Relaxed structures: I41/amd Sn(100) on Im-3m Li(110)

5 cells of Sn(100) on 11 of Li(110), with [012] along [1-12]; the film is strained by +2.8% and −1.8% in the plane and −0.5% along its normal. The learned potential PET-MAD placed the film on the substrate, for up to three pairs of terminations. DFT then relaxed up to 6 Å on each side of the interface, with the rest of the substrate held and the rest of the film rigid, and the same atoms of each slab alone.

The interface (Li55Sn40), relaxed in r2SCAN+rVV10:
95
Lattice="0 8.5092 0 -11.0311 -2.8364 0 0 0 33.6" pbc="T T F"
Li -9.034 0.017 6.689
Li -6.026 0.017 6.689
Li -3.017 0.017 6.689
Li -0.009 0.017 6.689
Li -10.037 2.853 6.689
Li -7.028 2.853 6.689
Li -4.02 2.853 6.689
Li -1.012 2.853 6.689
Li -8.031 5.69 6.689
Li -5.023 5.69 6.689
Li -2.014 5.69 6.689
Li -10.023 -1.415 9.05
Li -7.015 -1.415 9.05
Li -11.026 1.421 9.05
Li -8.018 1.421 9.05
Li -5.009 1.421 9.05
Li -2.001 1.421 9.05
Li -9.021 4.258 9.05
Li -6.012 4.258 9.05
Li -3.004 4.258 9.05
Li -4.006 7.094 9.05
Li -0.998 7.094 9.05
Li -9.025 0 11.466
Li -6.017 0 11.466
Li -3.008 0 11.466
Li 0 0 11.466
Li -10.028 2.836 11.466
Li -7.02 2.836 11.466
Li -4.011 2.836 11.466
Li -1.003 2.836 11.466
Li -8.023 5.673 11.466
Li -5.014 5.673 11.466
Li -2.006 5.673 11.466
Li -5.291 1.121 13.724
Li -9.902 -1.462 13.828
Li -8.981 4.246 13.806
Li -2.627 4.541 13.787
Li -7.071 -1.382 13.878
Li -10.904 1.186 13.855
Li -8.064 1.561 13.897
Li -0.761 6.972 13.87
Li -1.888 1.174 13.952
Li -5.962 4.372 13.956
Li -3.954 7.067 13.977
Li -3.894 2.76 15.177
Li -4.051 0.342 16.441
Li -6.404 2.379 16.408
Li -10.343 2.505 16.402
Li -1.368 3.082 16.396
Li -10.638 -2.135 16.491
Li -8.519 0.155 16.455
Li -8.21 4.707 16.481
Li -4 5.18 16.518
Li -6.198 6.906 16.607
Li -1.77 7.043 16.578
Sn -4.046 2.674 18.057
Sn -1.708 0.925 18.436
Sn -10.471 0.366 18.535
Sn -8.294 2.595 18.505
Sn -8.517 -1.902 18.572
Sn -6.322 0.372 18.647
Sn -10.708 4.336 18.584
Sn -6.083 4.801 18.597
Sn -1.948 4.84 18.611
Sn -3.854 7.143 18.639
Sn -4.847 1.915 21.151
Sn -0.993 1.562 21.342
Sn -9.819 1.024 21.432
Sn -7.607 3.252 21.397
Sn -5.375 5.582 21.449
Sn -9.255 5.834 21.408
Sn -0.474 6.392 21.422
Sn -3.188 -0.641 21.47
Sn -7.106 -0.418 21.493
Sn -2.665 4.11 21.451
Sn -8.56 -1.952 24.374
Sn -10.541 0.279 24.372
Sn -6.354 0.317 24.374
Sn -1.716 0.846 24.372
Sn -8.335 2.548 24.372
Sn -4.148 2.586 24.374
Sn -10.766 4.288 24.374
Sn -6.129 4.817 24.372
Sn -1.941 4.855 24.374
Sn -3.922 7.086 24.372
Sn -7.32 -0.67 27.106
Sn -2.938 -0.411 27.1
Sn -9.556 1.291 27.1
Sn -5.114 1.599 27.106
Sn -0.732 1.859 27.1
Sn -7.35 3.56 27.1
Sn -2.908 3.868 27.106
Sn -9.527 5.57 27.106
Sn -5.144 5.829 27.1
Sn -0.702 6.137 27.106

The strained slab of I41/amd Sn(100) alone (Sn40), relaxed in r2SCAN+rVV10:
40
Lattice="0 8.5092 0 -11.0311 -2.8364 0 0 0 21.6" pbc="T T F"
Sn -8.396 -1.789 6.606
Sn -10.609 0.191 6.599
Sn -6.189 0.482 6.608
Sn -1.784 0.759 6.601
Sn -8.403 2.462 6.601
Sn -3.984 2.752 6.612
Sn -10.603 4.453 6.61
Sn -6.198 4.733 6.604
Sn -1.779 5.022 6.609
Sn -3.991 7.001 6.604
Sn -7.242 -0.598 9.322
Sn -2.943 -0.435 9.318
Sn -9.561 1.267 9.315
Sn -5.036 1.671 9.325
Sn -0.737 1.835 9.318
Sn -7.357 3.538 9.319
Sn -2.831 3.94 9.321
Sn -9.449 5.643 9.324
Sn -5.15 5.807 9.319
Sn -0.624 6.21 9.324
Sn -8.526 -1.923 12.268
Sn -10.507 0.308 12.266
Sn -6.319 0.346 12.268
Sn -1.682 0.875 12.266
Sn -8.301 2.577 12.266
Sn -4.113 2.615 12.268
Sn -10.732 4.317 12.268
Sn -6.094 4.846 12.266
Sn -1.907 4.884 12.268
Sn -3.888 7.116 12.266
Sn -7.286 -0.641 15.001
Sn -2.904 -0.381 14.995
Sn -9.522 1.321 14.995
Sn -5.08 1.628 15.001
Sn -0.697 1.888 14.995
Sn -7.316 3.59 14.995
Sn -2.874 3.897 15.001
Sn -9.492 5.599 15.001
Sn -5.11 5.859 14.995
Sn -0.667 6.167 15.001
